Relaxed structures: P6/mmm Li3N(10-10) on P-6m2 InSe(0001)

2 cells of Li3N(10-10) on 2 of InSe(0001), with [0001] along [11-20]; the film is strained by +4.5% and −3.4% in the plane and +0.7% along its normal. The learned potential PET-MAD placed the film on the substrate, for up to three pairs of terminations. DFT then relaxed up to 6 Å on each side of the interface, with the rest of the substrate held and the rest of the film rigid, and the same atoms of each slab alone.

The interface (16 In, 48 Li, 16 N and 16 Se atoms), relaxed in r2SCAN+rVV10:
96
Lattice="4.026 0 0 0 6.9732 0 0 0 71.68" pbc="T T F"
Se 0.005 0.007 7.244
Se 2.018 3.493 7.244
In 0.005 2.331 8.516
In 2.018 5.817 8.516
In 0 2.324 11.305
In 2.013 5.811 11.305
Se 0 0 12.573
Se 2.013 3.487 12.573
Se 2.013 1.162 15.694
Se 0 4.649 15.694
In 0 0 16.963
In 2.013 3.487 16.963
In 0 0 19.75
In 2.013 3.487 19.75
Se 2.013 1.162 21.018
Se 0 4.649 21.018
Se 0 0 24.14
Se 2.013 3.487 24.14
In 0 2.324 25.408
In 2.013 5.811 25.408
In 0 2.324 28.196
In 2.013 5.811 28.196
Se 0 0 29.463
Se 2.013 3.487 29.463
Se 2.013 1.162 32.585
Se 0 4.649 32.585
In 0 0.009 33.85
In 2.013 3.481 33.838
In 2.017 3.384 36.613
In 0.001 6.971 36.644
Se 0.004 4.607 37.82
Se 2.014 1.124 38.009
Li 3.991 1.108 40.316
Li 3.994 4.585 40.37
Li 1.978 2.834 41.347
Li 1.978 6.341 41.339
N 3.99 2.841 41.438
N 3.991 6.335 41.435
Li 3.986 1.1 42.424
Li 3.983 4.588 42.446
Li 4.007 2.839 43.533
Li 4.008 6.336 43.532
Li 1.988 1.1 44.544
Li 1.987 4.587 44.545
N 4.001 1.1 44.565
N 4 4.587 44.563
Li 3.998 2.844 45.591
Li 3.998 6.33 45.591
Li 3.999 1.1 46.676
Li 3.999 4.587 46.676
Li 1.986 2.844 47.706
N 3.998 2.842 47.709
Li 1.986 6.33 47.706
N 3.998 6.329 47.709
Li 3.998 1.1 48.74
Li 3.998 4.587 48.74
Li 3.999 2.843 49.825
Li 3.999 6.33 49.825
Li 1.986 1.1 50.855
N 3.998 1.099 50.858
Li 1.986 4.587 50.855
N 3.998 4.586 50.858
Li 3.998 2.844 51.889
Li 3.998 6.33 51.889
Li 3.999 1.1 52.974
Li 3.999 4.587 52.974
Li 1.986 2.844 54.004
N 3.998 2.842 54.008
Li 1.986 6.33 54.004
N 3.998 6.329 54.008
Li 3.998 1.1 55.039
Li 3.998 4.587 55.039
Li 3.999 2.843 56.123
Li 3.999 6.33 56.123
Li 1.986 1.1 57.153
N 3.998 1.099 57.157
Li 1.986 4.587 57.153
N 3.998 4.586 57.157
Li 3.998 2.844 58.188
Li 3.998 6.33 58.188
Li 3.999 1.1 59.272
Li 3.999 4.587 59.272
Li 1.986 2.842 60.287
N 3.997 2.841 60.292
Li 1.986 6.329 60.287
N 3.997 6.328 60.292
Li 3.994 1.097 61.319
Li 3.994 4.584 61.319
Li 4.004 2.839 62.392
Li 4.004 6.326 62.392
Li 1.988 1.094 63.44
N 3.998 1.094 63.415
Li 1.988 4.58 63.44
N 3.998 4.58 63.415
Li 3.999 2.835 64.472
Li 3.999 6.322 64.472

The strained slab of P6/mmm Li3N(10-10) alone (48 Li and 16 N atoms), relaxed in r2SCAN+rVV10:
64
Lattice="4.026 0 0 0 6.9732 0 0 0 38.4" pbc="T T F"
Li 3.999 1.089 7.159
Li 3.999 4.576 7.159
Li 1.986 2.833 8.193
N 3.997 2.836 8.218
Li 1.986 6.319 8.193
N 3.997 6.322 8.218
Li 3.998 1.093 9.24
Li 3.998 4.579 9.24
Li 3.999 2.837 10.315
Li 3.999 6.324 10.315
Li 1.987 1.094 11.347
N 3.998 1.096 11.341
Li 1.987 4.581 11.347
N 3.998 4.583 11.341
Li 3.999 2.84 12.36
Li 3.999 6.327 12.36
Li 4 1.097 13.445
Li 4 4.583 13.445
Li 1.987 2.84 14.475
N 3.998 2.839 14.478
Li 1.987 6.327 14.475
N 3.998 6.326 14.478
Li 3.999 1.097 15.509
Li 3.999 4.583 15.509
Li 4 2.84 16.594
Li 4 6.326 16.594
Li 1.987 1.097 17.624
N 3.998 1.096 17.627
Li 1.987 4.584 17.624
N 3.998 4.582 17.627
Li 3.999 2.84 18.658
Li 3.999 6.327 18.658
Li 4 1.097 19.743
Li 4 4.583 19.743
Li 1.987 2.84 20.773
N 3.998 2.839 20.776
Li 1.987 6.327 20.773
N 3.998 6.326 20.776
Li 3.999 1.097 21.807
Li 3.999 4.583 21.807
Li 4 2.84 22.892
Li 4 6.326 22.892
Li 1.987 1.097 23.922
N 3.998 1.096 23.925
Li 1.987 4.584 23.922
N 3.998 4.582 23.925
Li 3.999 2.84 24.956
Li 3.999 6.327 24.956
Li 4 1.097 26.041
Li 4 4.583 26.041
Li 1.986 2.839 27.056
N 3.998 2.838 27.061
Li 1.986 6.325 27.056
N 3.998 6.324 27.061
Li 3.994 1.094 28.088
Li 3.994 4.58 28.088
Li 4.004 2.836 29.161
Li 4.004 6.322 29.161
Li 1.988 1.09 30.209
N 3.999 1.09 30.184
Li 1.988 4.577 30.209
N 3.999 4.577 30.184
Li 4 2.832 31.241
Li 4 6.319 31.241
